Relaxed structures from a DFT study of interstitial H near the interface of ZrO2/SiO2 on Si(001)

They can include metastable forms and reference structures, such as a clean host or a free molecule. Learned potentials proposed many of the starting structures, and made any amorphous part.

A periodic cell (H5O130Si122Zr33, net moment 1 μB), relaxed in r2SCAN:
290
Lattice="10.8885 0 0 0 10.8885 0 1.0815 -0.3679 38.1182" pbc="T T T"
O 2.877 2.757 0.142
O 8.345 8.136 0.21
Si 4.053 3.888 0.279
Si 9.484 9.297 0.275
Si 1.618 1.757 0.422
Si 2.038 7.073 0.381
Si 4.136 9.407 0.422
Si 7.228 6.994 0.509
Si 7.536 1.826 0.571
Si 9.212 3.6 0.613
Si 0.283 8.179 1.533
Si 2.855 0.075 1.614
Si 5.702 2.83 1.638
Si 8.507 0.049 1.723
Si 3.049 5.484 1.732
Si 8.342 5.409 1.805
Si 5.661 8.22 1.755
Si 0.129 2.785 1.866
Si 4.299 1.431 2.956
Si 9.841 6.817 2.98
Si 1.558 9.555 3.006
Si 1.584 4.179 3.089
Si 4.366 6.826 3.136
Si 7.062 9.6 3.054
Si 9.806 1.318 3.209
Si 6.95 4.133 3.166
Si 8.469 8.194 4.341
Si 5.658 0.09 4.358
Si 2.953 2.759 4.39
Si 2.935 8.204 4.397
Si 0.282 -0.033 4.505
Si 8.366 2.732 4.453
Si 0.238 5.512 4.457
Si 5.663 5.492 4.548
Si 4.3 9.624 5.712
Si 1.626 1.387 5.809
Si 7.002 1.388 5.801
Si 4.276 4.097 5.826
Si 9.747 4.111 5.797
Si 1.589 6.866 5.809
Si 7.143 6.854 5.75
Si 9.762 9.516 5.812
Si 5.904 8.437 6.905
Si 8.398 0.029 7.133
Si 2.966 0.024 7.184
Si 0.21 2.723 7.151
Si 5.647 2.737 7.166
Si 2.862 5.42 7.155
Si 8.399 5.466 7.189
Si 0.215 8.167 7.19
H 4.989 7.464 7.817
Si 9.731 1.371 8.514
Si 1.537 4.087 8.53
Si 7.004 4.091 8.526
Si 1.581 9.53 8.527
Si 7.083 9.6 8.541
Si 4.32 1.383 8.554
Si 9.751 6.813 8.568
Si 4.03 6.538 8.816
Si 5.686 0.021 9.901
Si 11.058 -0.028 9.866
Si 8.344 2.706 9.887
Si 2.951 2.771 9.877
Si 11.089 5.439 9.923
Si 8.363 8.168 9.91
Si 5.653 5.374 9.971
Si 2.889 8.183 9.963
Si 1.561 1.367 11.121
Si 9.674 4.08 11.239
Si 4.355 9.528 11.245
Si 7.018 1.352 11.33
Si 1.541 6.81 11.299
Si 6.983 6.812 11.27
Si 9.695 9.528 11.31
Si 4.307 4.053 11.356
Si 2.965 0.073 12.455
Si 11.053 2.647 12.477
Si 8.329 5.452 12.627
Si 8.317 -0.047 12.739
Si 5.669 2.687 12.739
Si 2.952 5.497 12.65
Si 5.67 8.168 12.683
Si 11.068 8.165 12.654
Si 1.52 4.026 13.764
Si 1.658 9.594 13.794
Si 4.271 1.278 14.009
Si 9.774 1.314 13.974
Si 9.707 6.8 14.004
Si 7.006 4.108 14.084
Si 4.238 6.896 14.094
Si 6.99 9.47 14.206
Si 2.612 2.501 15.123
Si 10.932 5.17 15.129
Si 0.547 0.172 15.211
Si 8.723 2.958 15.242
Si 3.261 8.744 15.269
Si 5.078 10.364 15.309
Si 5.833 5.75 15.367
Si 8.216 7.833 15.52
O 1.546 1.383 15.671
O 9.845 4.067 15.738
O 7.025 6.764 15.835
H 0.84 5.8 16.206
O 3.045 3.322 16.457
O 8.163 2.189 16.572
O 11.183 10.226 16.606
H 5.355 -0.103 16.712
O 2.464 8.612 16.73
O 5.088 5.386 16.77
O 8.887 8.102 17.003
Si 1.267 9.339 17.577
Si 2.574 3.375 18.004
O 6.463 3.55 17.963
O 10.008 5.913 18.024
Si 7.85 2.722 18.068
O 1.052 3.976 18.116
Si 5.293 4.644 18.182
Si 9.763 7.503 18.242
O 11.204 8.236 18.279
O 2.652 1.889 18.61
O 9.215 3.476 18.558
O 3.808 4.199 18.694
Si 10.49 4.502 18.684
O 1.963 10.243 18.723
O 7.455 1.505 19.027
O 5.915 5.586 19.346
Si 2.054 0.741 19.559
O 8.98 7.739 19.671
O 11.442 1.241 19.945
O 6.635 10.097 20.035
Si 7.524 0.554 20.316
O 10.73 4.766 20.254
O 9.113 0.239 20.509
O 2.936 0.557 20.898
Si 6.373 5.204 20.856
Si 10.381 1.014 21.118
O 7.826 4.56 21.114
Si 9.191 8.007 21.263
Zr 5.961 8.817 21.367
O 5.297 4.15 21.496
O 6.355 6.668 21.571
O 10.386 8.957 21.594
O 7.067 1.222 21.706
O 3.261 5.745 21.743
O 10.023 2.407 21.933
Zr 9.722 4.466 21.868
O 4.112 8.229 21.96
O 9.328 6.607 22.128
O 7.853 8.601 22.082
O 2.864 3.131 22.206
Si 3.905 4.351 22.259
O 1.524 7.643 22.25
O 11.037 0.274 22.408
Si 3.002 7.162 22.463
O 5.322 10.318 22.642
Zr 3.168 1.013 22.817
O 11.303 4.808 23.205
Zr 0.669 9.21 23.192
Zr 7.582 6.641 23.397
O 2.56 9.945 23.366
Zr 6.584 0.858 23.611
O 4.897 1.966 23.678
O 1.616 1.795 23.818
O 3.865 4.575 23.917
O 6.467 5.015 23.922
Zr 10.432 1.529 24.046
O 8.86 4.871 24.003
O 8.414 1.997 24.082
O 3.334 7.185 24.131
O 5.878 7.625 24.119
Zr 1.856 3.817 24.225
Zr 4.421 9.198 24.222
Zr 10.426 6.015 24.823
O 11.457 7.828 24.778
O 10.634 10.597 24.839
O 8.726 7.46 24.864
O 6.245 10.142 24.96
Zr 7.524 3.622 25.136
Zr 5.027 5.934 25.086
O 3.726 0.305 25.17
O 10.989 3.086 25.334
O 6.592 1.674 25.642
O 1.382 5.461 25.561
Zr 4.542 2.207 25.829
O 2.713 3.021 25.99
O 5.596 4.014 26.052
Zr 2.134 7.301 26.133
O 3.723 8.742 26.138
O 6.703 6.272 26.437
O 3.758 6.013 26.638
O 8.592 9.769 26.619
O 9.781 5.997 26.706
Zr 6.793 -0.228 26.858
Zr 8.296 7.593 26.879
Zr 10.513 10.406 26.914
O 1.475 0.783 26.995
O 8.006 3.748 27.042
O 1.292 9.124 27.003
Zr 3.037 10.458 27.024
O 9.929 1.461 27.141
Zr 0.941 2.735 27.243
O 4.723 0.875 27.466
O 6.478 8.826 27.69
Zr 6.505 4.909 28.021
O 9.985 7.967 28.122
O 1.868 6.846 28.19
O 7.281 1.123 28.32
O 10.403 3.931 28.329
Zr 8.905 2.482 28.55
O 2.259 3.752 28.45
O 4.91 3.655 28.589
Zr 3.361 5.463 28.641
O 8.03 6.192 28.68
Zr 9.97 5.882 28.885
O 5.214 6.386 28.996
O 2.823 9.654 29.003
O 10.619 10.344 29.03
Zr 0.851 8.527 29.13
Zr 5.612 1.862 29.361
O 0.872 1.882 29.524
Zr 5.784 8.328 29.547
O 7.307 3.463 29.56
O 5.414 10.499 29.832
O 3.716 1.499 30.032
O 11.046 6.982 30.278
Zr 2.335 2.961 30.368
O 9.241 1.859 30.462
O 2.86 5.113 30.531
O 7.402 8.22 30.554
Zr 3.59 10.352 30.687
Zr 10.888 0.491 30.77
O 9.56 4.658 30.915
O 0.985 9.389 31.048
O 4.436 8.479 31.084
O 5.85 2.496 31.42
Zr 7.925 3.253 31.58
O 1.951 0.897 31.792
O 1.054 3.687 31.868
Si 10.581 4.519 32.149
Si 7.71 8.424 32.127
O 3.524 3.395 32.236
O 7.076 4.958 32.253
Zr 11.177 7.911 32.333
O 2.424 7.226 32.447
O 9.176 7.881 32.405
O 9.873 0.071 32.476
O 7.442 9.969 32.505
Si 4.84 2.605 32.695
Zr 2.528 5.192 32.657
O 7.817 1.718 32.832
O 11.229 5.843 32.797
O 3.19 9.857 32.893
O 6.516 7.601 32.953
Si 8.4 0.249 33.121
O 4.264 1.13 33.084
Si 2.746 0.5 33.177
O 4.743 5.949 33.174
Zr 4.083 7.982 33.175
O 9.764 3.622 33.267
Si 6.39 5.951 33.292
O 5.454 3.322 34.028
O 11.213 8.742 34.14
O 1.925 0.801 34.501
O 2.414 5.222 34.623
O 8.255 0.075 34.745
O 7.208 5.842 34.7
Si 9.99 3.459 34.922
O 3.406 7.631 35.027
O 11.513 2.902 35.266
O 8.795 2.526 35.447
O 9.262 7.488 35.437
O 3.492 2.563 35.512
O 9.652 4.931 35.49
Si 1.962 1.975 35.63
Si 5.119 2.817 35.558
Si 10.756 8.162 35.568
O 6.204 1.591 35.722
Si 8.498 6.076 35.67
Si 2.431 6.47 35.651
Si 7.817 1.26 35.753
O 11.818 7.003 35.951
O 5.444 3.838 36.791
O 10.81 9.257 36.796
O 1.879 1.287 37.096
O 2.878 5.898 37.105
O 7.875 6.018 37.17
O 8.172 0.798 37.251
H 5.871 9.617 37.335
H 10.786 3.661 37.406
O 4.152 7.892 38.053

A periodic cell (H5O130Si122Zr33, charge +1), relaxed in r2SCAN:
290
Lattice="10.8885 0 0 0 10.8885 0 1.0815 -0.3679 38.1182" pbc="T T T"
O 2.853 2.749 0.174
O 8.311 8.131 0.234
Si 4.035 3.873 0.283
Si 9.457 9.285 0.274
Si 1.589 1.749 0.417
Si 1.999 7.056 0.381
Si 4.099 9.4 0.418
Si 7.193 6.985 0.5
Si 7.514 1.812 0.567
Si 9.186 3.592 0.608
Si 0.24 8.161 1.547
Si 2.824 0.068 1.613
Si 8.485 0.038 1.725
Si 5.678 2.798 1.651
Si 3.03 5.476 1.726
Si 5.628 8.212 1.75
Si 8.301 5.395 1.797
Si 0.099 2.775 1.862
Si 4.271 1.397 2.971
Si 9.774 6.809 2.992
Si 1.527 9.547 2.999
Si 1.561 4.171 3.073
Si 4.34 6.819 3.133
Si 7.031 9.589 3.051
Si 9.783 1.309 3.207
Si 6.929 4.112 3.165
Si 5.631 0.056 4.381
Si 2.927 2.749 4.38
Si 0.194 5.496 4.43
Si 2.909 8.205 4.385
Si 8.404 8.181 4.372
Si 0.257 -0.04 4.503
Si 8.348 2.718 4.455
Si 5.645 5.48 4.535
Si 1.606 1.387 5.798
Si 6.978 1.378 5.799
Si 4.257 4.091 5.803
Si 9.734 4.101 5.791
Si 7.064 6.837 5.805
Si 1.53 6.872 5.76
Si 9.729 9.513 5.805
Si 4.274 9.58 5.752
Si 8.363 0.01 7.132
Si 2.844 5.455 7.09
Si 5.701 8.252 7.106
Si 2.948 0.036 7.176
Si 0.217 2.736 7.152
Si 5.623 2.734 7.161
Si 8.403 5.469 7.183
Si 11.083 8.175 7.178
Si 4.078 7.036 8.283
Si 9.73 1.358 8.502
Si 7.055 4.037 8.503
Si 1.559 4.117 8.53
Si 1.545 9.563 8.512
Si 7.039 9.564 8.542
Si 4.318 1.378 8.552
Si 9.755 6.813 8.564
H 4.833 6.018 9.249
Si 5.701 0.033 9.904
Si 11.054 -0.01 9.871
Si 8.379 2.683 9.9
Si 2.963 2.777 9.868
Si 11.097 5.443 9.92
Si 2.904 8.237 9.907
Si 8.386 8.183 9.904
Si 5.881 5.22 10.136
Si 1.573 1.377 11.121
Si 9.699 4.078 11.245
Si 4.372 9.54 11.236
Si 7.041 1.346 11.336
Si 1.592 6.805 11.254
Si 7.051 6.848 11.32
Si 9.719 9.532 11.314
Si 4.308 4.026 11.389
Si 2.982 0.08 12.453
Si 11.073 2.648 12.486
Si 11.126 8.164 12.626
Si 8.34 -0.05 12.748
Si 8.374 5.443 12.659
Si 2.977 5.513 12.656
Si 5.676 8.181 12.69
Si 5.703 2.68 12.757
Si 1.543 4.033 13.762
Si 1.681 9.601 13.793
Si 4.287 1.278 14.014
Si 9.792 1.317 13.98
Si 9.764 6.812 14.003
Si 7.026 4.108 14.105
Si 4.26 6.908 14.103
Si 7.01 9.474 14.213
Si 2.632 2.509 15.129
Si 10.966 5.174 15.143
Si 0.562 0.172 15.215
Si 8.747 2.954 15.262
Si 3.278 8.755 15.28
Si 5.102 10.371 15.32
Si 5.852 5.757 15.377
Si 8.253 7.841 15.519
O 1.566 1.385 15.652
O 9.87 4.071 15.725
O 7.071 6.755 15.799
H 0.881 5.797 16.216
O 3.055 3.334 16.456
O 8.198 2.176 16.583
O 11.2 10.225 16.6
H 5.384 -0.086 16.718
O 2.478 8.62 16.728
O 5.096 5.427 16.774
O 8.914 8.106 16.996
Si 1.282 9.346 17.589
O 6.492 3.583 17.895
Si 2.589 3.382 18.013
O 10.028 5.917 18.008
Si 7.863 2.736 18.075
O 1.069 3.988 18.114
Si 5.315 4.658 18.179
Si 9.78 7.503 18.25
O 11.222 8.239 18.275
O 9.232 3.486 18.55
O 2.663 1.893 18.603
O 3.833 4.201 18.684
Si 10.507 4.513 18.696
O 1.981 10.257 18.718
O 7.425 1.547 19.045
O 5.942 5.584 19.343
Si 2.069 0.751 19.57
O 8.989 7.741 19.663
O 0.568 1.249 19.944
O 6.636 10.113 20.028
Si 7.525 0.568 20.319
O 10.742 4.785 20.257
O 9.12 0.264 20.472
O 2.953 0.565 20.9
Si 6.386 5.214 20.863
Si 10.383 1.026 21.112
O 7.837 4.565 21.109
Si 9.198 8.017 21.261
Zr 5.966 8.836 21.375
O 5.305 4.162 21.494
O 6.367 6.682 21.565
O 10.399 8.965 21.571
O 7.083 1.221 21.718
O 3.268 5.753 21.738
O 10.027 2.421 21.923
Zr 9.729 4.477 21.879
O 4.118 8.237 21.948
O 9.331 6.619 22.124
O 7.864 8.619 22.075
O 2.876 3.138 22.204
O 1.53 7.652 22.242
Si 3.913 4.361 22.26
O 11.022 0.279 22.404
Si 3.009 7.171 22.457
O 5.321 10.333 22.646
Zr 3.181 1.023 22.828
O 11.311 4.819 23.204
Zr 0.673 9.216 23.185
Zr 7.588 6.657 23.401
O 2.561 9.954 23.361
Zr 6.59 0.866 23.624
O 4.905 1.979 23.686
O 1.617 1.803 23.81
O 3.869 4.587 23.915
O 6.474 5.03 23.919
Zr 10.434 1.535 24.047
O 8.867 4.88 23.996
O 8.418 2.009 24.082
O 3.339 7.197 24.126
O 5.882 7.639 24.112
Zr 1.862 3.825 24.225
Zr 4.421 9.209 24.226
Zr 10.431 6.022 24.827
O 11.463 7.833 24.771
O 10.639 10.603 24.837
O 8.732 7.469 24.866
O 6.245 10.149 24.965
Zr 7.527 3.632 25.136
Zr 5.031 5.946 25.084
O 3.725 0.315 25.167
O 10.992 3.094 25.331
O 6.599 1.682 25.649
O 1.387 5.468 25.562
Zr 4.547 2.217 25.839
O 2.716 3.026 25.988
O 5.599 4.024 26.045
Zr 2.136 7.309 26.132
O 3.725 8.751 26.138
O 6.705 6.278 26.435
O 3.762 6.022 26.637
O 8.594 9.773 26.621
O 9.782 6 26.707
Zr 6.795 -0.227 26.865
Zr 8.297 7.599 26.883
Zr 10.514 10.414 26.912
O 1.475 0.791 26.995
O 8.006 3.753 27.044
O 1.29 9.129 27.002
Zr 3.036 10.465 27.024
O 9.928 1.469 27.139
Zr 0.938 2.742 27.24
O 4.724 0.876 27.468
O 6.482 8.826 27.693
Zr 6.503 4.912 28.019
O 9.984 7.967 28.126
O 1.868 6.85 28.19
O 7.281 1.124 28.325
O 10.401 3.934 28.332
O 2.258 3.752 28.45
Zr 8.904 2.485 28.55
O 4.909 3.65 28.577
Zr 3.358 5.466 28.637
O 8.028 6.194 28.681
Zr 9.966 5.884 28.887
O 5.21 6.385 28.997
O 2.819 9.658 29.002
O 10.618 10.348 29.029
Zr 0.848 8.53 29.129
Zr 5.61 1.864 29.36
O 0.866 1.885 29.527
Zr 5.781 8.327 29.547
O 7.302 3.463 29.562
O 5.41 10.496 29.831
O 3.714 1.501 30.035
O 11.043 6.985 30.283
Zr 2.33 2.96 30.367
O 9.234 1.86 30.466
O 2.857 5.115 30.531
O 7.398 8.217 30.557
Zr 3.587 10.352 30.684
Zr 10.882 0.493 30.768
O 9.552 4.657 30.921
O 0.979 9.391 31.05
O 4.432 8.479 31.089
O 5.846 2.493 31.425
Zr 7.92 3.251 31.578
O 1.947 0.899 31.793
O 1.049 3.69 31.87
Si 7.702 8.424 32.13
O 3.519 3.397 32.239
Si 10.576 4.52 32.152
O 7.067 4.955 32.254
Zr 11.166 7.912 32.326
O 9.167 7.881 32.415
O 9.868 0.068 32.477
O 2.415 7.23 32.452
O 7.432 9.969 32.507
Zr 2.521 5.194 32.65
Si 4.834 2.606 32.696
O 7.815 1.721 32.843
O 11.221 5.845 32.801
O 3.185 9.858 32.898
O 6.507 7.601 32.956
Si 8.395 0.248 33.119
O 4.256 1.135 33.098
Si 2.74 0.501 33.176
O 4.731 5.948 33.173
Zr 4.075 7.984 33.171
O 9.761 3.622 33.275
Si 6.378 5.951 33.286
O 5.443 3.323 34.034
O 11.205 8.737 34.145
O 1.916 0.803 34.501
O 2.402 5.213 34.624
O 8.253 0.069 34.746
O 7.194 5.838 34.699
Si 9.98 3.457 34.923
O 3.4 7.624 35.035
O 11.503 2.903 35.282
O 8.792 2.521 35.464
O 3.484 2.557 35.535
O 9.638 4.924 35.504
O 9.251 7.482 35.45
Si 1.951 1.974 35.626
Si 5.111 2.809 35.556
Si 2.42 6.463 35.643
Si 10.746 8.153 35.565
Si 7.809 1.254 35.746
O 6.197 1.585 35.727
Si 8.484 6.07 35.663
O 11.809 7 35.965
O 5.435 3.819 36.806
O 10.79 9.245 36.806
O 1.86 1.281 37.097
O 2.856 5.883 37.108
O 7.85 6.012 37.166
O 8.152 0.787 37.252
H 5.834 9.602 37.329
H 10.771 3.658 37.41
O 4.098 7.894 38.076

A periodic cell (H5O130Si122Zr33, charge +1), relaxed in r2SCAN:
290
Lattice="10.8885 0 0 0 10.8885 0 1.0815 -0.3679 38.1182" pbc="T T T"
O 2.851 2.749 0.178
O 8.317 8.133 0.24
Si 4.026 3.879 0.285
Si 9.456 9.293 0.275
Si 1.583 1.753 0.419
Si 1.998 7.056 0.377
Si 4.098 9.401 0.413
Si 7.192 6.992 0.503
Si 7.507 1.822 0.569
Si 9.178 3.603 0.612
Si 2.819 0.064 1.615
Si 0.245 8.169 1.552
Si 8.475 0.045 1.732
Si 5.671 2.811 1.661
Si 3.016 5.477 1.738
Si 8.296 5.403 1.812
Si 5.627 8.223 1.756
Si 0.092 2.784 1.869
Si 4.271 1.393 2.961
Si 9.786 6.809 2.988
Si 1.526 9.55 3.01
Si 1.555 4.168 3.084
Si 4.335 6.824 3.131
Si 7.032 9.592 3.058
Si 9.775 1.318 3.21
Si 6.915 4.128 3.179
Si 5.63 0.066 4.388
Si 2.932 2.74 4.38
Si 2.908 8.208 4.408
Si 8.411 8.176 4.372
Si 0.25 -0.034 4.512
Si 8.338 2.731 4.47
Si 0.19 5.499 4.45
Si 5.625 5.499 4.561
Si 1.591 1.398 5.8
Si 6.964 1.398 5.81
Si 4.22 4.099 5.808
Si 9.708 4.12 5.806
Si 1.528 6.871 5.784
Si 7.049 6.879 5.808
Si 9.719 9.521 5.806
Si 4.272 9.601 5.761
Si 8.352 0.019 7.137
Si 2.824 5.463 7.126
Si 5.682 8.293 7.124
Si 2.939 0.049 7.181
Si 11.088 2.746 7.159
Si 5.623 2.773 7.185
Si 8.352 5.472 7.21
Si 11.069 8.18 7.184
H 5.469 5.662 7.479
Si 4.513 6.605 8.299
Si 9.746 1.335 8.496
Si 1.548 4.11 8.534
Si 1.613 9.494 8.5
Si 7.04 9.569 8.546
Si 4.319 1.387 8.55
Si 7.02 4.064 8.57
Si 9.741 6.809 8.562
Si 11.091 -0.054 9.866
Si 5.7 0.036 9.911
Si 8.383 2.669 9.904
Si 2.963 2.786 9.877
Si 11.091 5.441 9.923
Si 2.995 8.139 9.863
Si 8.37 8.171 9.918
Si 5.7 5.396 10.005
Si 1.578 1.364 11.102
Si 9.697 4.072 11.241
Si 1.618 6.805 11.229
Si 4.38 9.495 11.206
Si 7.041 1.345 11.337
Si 7.014 6.819 11.3
Si 9.721 9.522 11.301
Si 4.316 4.079 11.353
Si 2.968 0.053 12.436
Si 11.079 2.644 12.487
Si 8.357 5.433 12.649
Si 11.129 8.16 12.617
Si 5.695 2.703 12.728
Si 2.965 5.505 12.664
Si 5.696 8.183 12.698
Si 8.34 -0.057 12.75
Si 1.541 4.028 13.769
Si 1.684 9.582 13.787
Si 4.288 1.271 13.97
Si 9.798 1.309 13.968
Si 9.758 6.797 13.98
Si 7.022 4.097 14.097
Si 4.262 6.909 14.091
Si 7.017 9.475 14.222
Si 2.636 2.498 15.12
Si 10.956 5.166 15.142
Si 0.568 0.163 15.218
Si 8.744 2.942 15.264
Si 3.289 8.755 15.284
Si 5.108 10.387 15.312
Si 5.855 5.753 15.376
Si 8.261 7.831 15.517
O 1.571 1.375 15.648
O 9.858 4.066 15.726
O 7.08 6.745 15.798
H 0.863 5.796 16.216
O 3.078 3.304 16.453
O 8.204 2.16 16.586
O 11.209 10.215 16.601
H 5.372 -0.049 16.706
O 2.49 8.621 16.732
O 5.098 5.427 16.774
O 8.926 8.091 16.992
Si 1.29 9.338 17.593
O 6.509 3.59 17.886
Si 2.602 3.367 18.008
O 10.038 5.905 18.015
Si 7.871 2.731 18.075
O 1.082 3.977 18.106
Si 5.324 4.654 18.176
Si 9.789 7.491 18.25
O 11.231 8.227 18.275
O 9.246 3.472 18.55
O 2.67 1.881 18.607
O 3.844 4.187 18.679
Si 10.52 4.498 18.695
O 1.98 10.249 18.727
O 7.419 1.552 19.051
O 5.944 5.58 19.343
Si 2.072 0.744 19.576
O 8.996 7.735 19.662
O 0.572 1.248 19.949
O 6.638 10.112 20.03
Si 7.525 0.568 20.321
O 10.756 4.767 20.257
O 9.121 0.266 20.469
O 2.955 0.56 20.907
Si 6.389 5.211 20.863
Si 10.384 1.025 21.113
O 7.841 4.563 21.107
Si 9.203 8.014 21.258
Zr 5.968 8.834 21.377
O 5.309 4.159 21.496
O 6.369 6.679 21.565
O 10.402 8.963 21.569
O 7.087 1.218 21.722
O 3.272 5.751 21.739
O 10.028 2.419 21.926
Zr 9.734 4.475 21.877
O 4.119 8.235 21.947
O 9.336 6.616 22.122
O 7.868 8.615 22.073
O 2.879 3.136 22.207
O 1.532 7.65 22.242
Si 3.916 4.359 22.262
O 11.021 0.277 22.406
Si 3.011 7.17 22.457
O 5.324 10.33 22.648
Zr 3.183 1.021 22.833
O 11.313 4.819 23.205
Zr 0.675 9.214 23.185
Zr 7.591 6.655 23.399
O 2.562 9.951 23.363
Zr 6.591 0.865 23.627
O 4.908 1.979 23.688
O 1.617 1.802 23.811
O 3.871 4.586 23.917
O 6.477 5.029 23.92
Zr 10.434 1.533 24.047
O 8.869 4.878 23.996
O 8.419 2.008 24.085
O 3.341 7.196 24.126
O 5.885 7.639 24.11
Zr 1.864 3.824 24.226
Zr 4.423 9.207 24.227
Zr 10.432 6.021 24.828
O 11.464 7.832 24.771
O 10.64 10.602 24.838
O 8.733 7.468 24.866
O 6.244 10.149 24.968
Zr 7.529 3.632 25.137
Zr 5.033 5.946 25.084
O 3.725 0.316 25.166
O 10.992 3.095 25.331
O 1.388 5.467 25.564
O 6.6 1.681 25.652
Zr 4.548 2.218 25.841
O 2.717 3.026 25.989
O 5.601 4.024 26.047
Zr 2.137 7.309 26.132
O 3.725 8.751 26.139
O 6.705 6.28 26.436
O 3.763 6.022 26.637
O 8.594 9.774 26.622
O 9.781 6 26.708
Zr 6.795 -0.226 26.868
Zr 8.297 7.599 26.882
Zr 10.513 10.415 26.912
O 1.474 0.792 26.996
O 8.006 3.754 27.046
O 1.29 9.13 27.002
Zr 3.035 10.466 27.023
O 9.927 1.47 27.14
Zr 0.937 2.743 27.24
O 4.723 0.877 27.469
O 6.481 8.827 27.696
Zr 6.503 4.914 28.019
O 9.984 7.968 28.126
O 1.868 6.852 28.19
O 7.28 1.125 28.328
O 10.401 3.935 28.333
O 2.257 3.753 28.451
Zr 8.904 2.487 28.552
O 4.908 3.652 28.577
Zr 3.357 5.466 28.637
O 8.027 6.196 28.682
Zr 9.966 5.885 28.887
O 5.21 6.386 28.999
O 2.818 9.659 29.002
O 10.617 10.349 29.03
Zr 0.848 8.531 29.129
Zr 5.608 1.865 29.362
O 0.864 1.886 29.528
Zr 5.779 8.329 29.549
O 7.3 3.465 29.563
O 5.408 10.498 29.833
O 3.712 1.503 30.037
O 11.042 6.988 30.284
Zr 2.328 2.962 30.367
O 9.233 1.863 30.468
O 2.855 5.117 30.531
O 7.396 8.221 30.559
Zr 3.584 10.354 30.685
Zr 10.88 0.494 30.769
O 9.549 4.66 30.921
O 4.43 8.481 31.09
O 0.979 9.394 31.05
O 5.844 2.497 31.426
Zr 7.917 3.253 31.579
O 1.945 0.902 31.795
O 1.046 3.693 31.869
Si 7.7 8.427 32.132
O 3.515 3.399 32.239
Si 10.573 4.523 32.151
O 7.066 4.957 32.257
Zr 11.164 7.915 32.326
O 9.165 7.883 32.416
O 9.866 0.07 32.479
O 2.412 7.233 32.452
O 7.431 9.971 32.512
Zr 2.518 5.197 32.649
Si 4.831 2.609 32.697
O 7.812 1.724 32.845
O 11.219 5.848 32.801
O 3.183 9.862 32.901
O 6.505 7.604 32.957
Si 8.393 0.251 33.121
O 4.253 1.139 33.101
Si 2.738 0.505 33.178
O 4.729 5.952 33.174
Zr 4.072 7.987 33.172
O 9.758 3.626 33.275
Si 6.375 5.954 33.289
O 5.438 3.329 34.036
O 11.202 8.742 34.145
O 1.912 0.807 34.502
O 2.396 5.216 34.622
O 8.25 0.075 34.75
O 7.19 5.842 34.702
Si 9.976 3.463 34.923
O 3.395 7.627 35.036
O 11.498 2.908 35.283
O 8.787 2.529 35.464
O 3.478 2.562 35.536
O 9.636 4.931 35.503
O 9.246 7.489 35.452
Si 1.946 1.979 35.627
Si 5.105 2.815 35.557
Si 2.414 6.466 35.642
Si 10.743 8.158 35.565
Si 7.804 1.262 35.747
O 6.191 1.592 35.727
Si 8.481 6.076 35.665
O 11.804 7.005 35.965
O 5.426 3.825 36.808
O 10.786 9.251 36.806
O 1.855 1.286 37.099
O 2.849 5.884 37.106
O 7.851 6.019 37.169
O 8.145 0.798 37.255
H 5.826 9.607 37.322
H 10.758 3.678 37.414
O 4.111 7.881 38.072
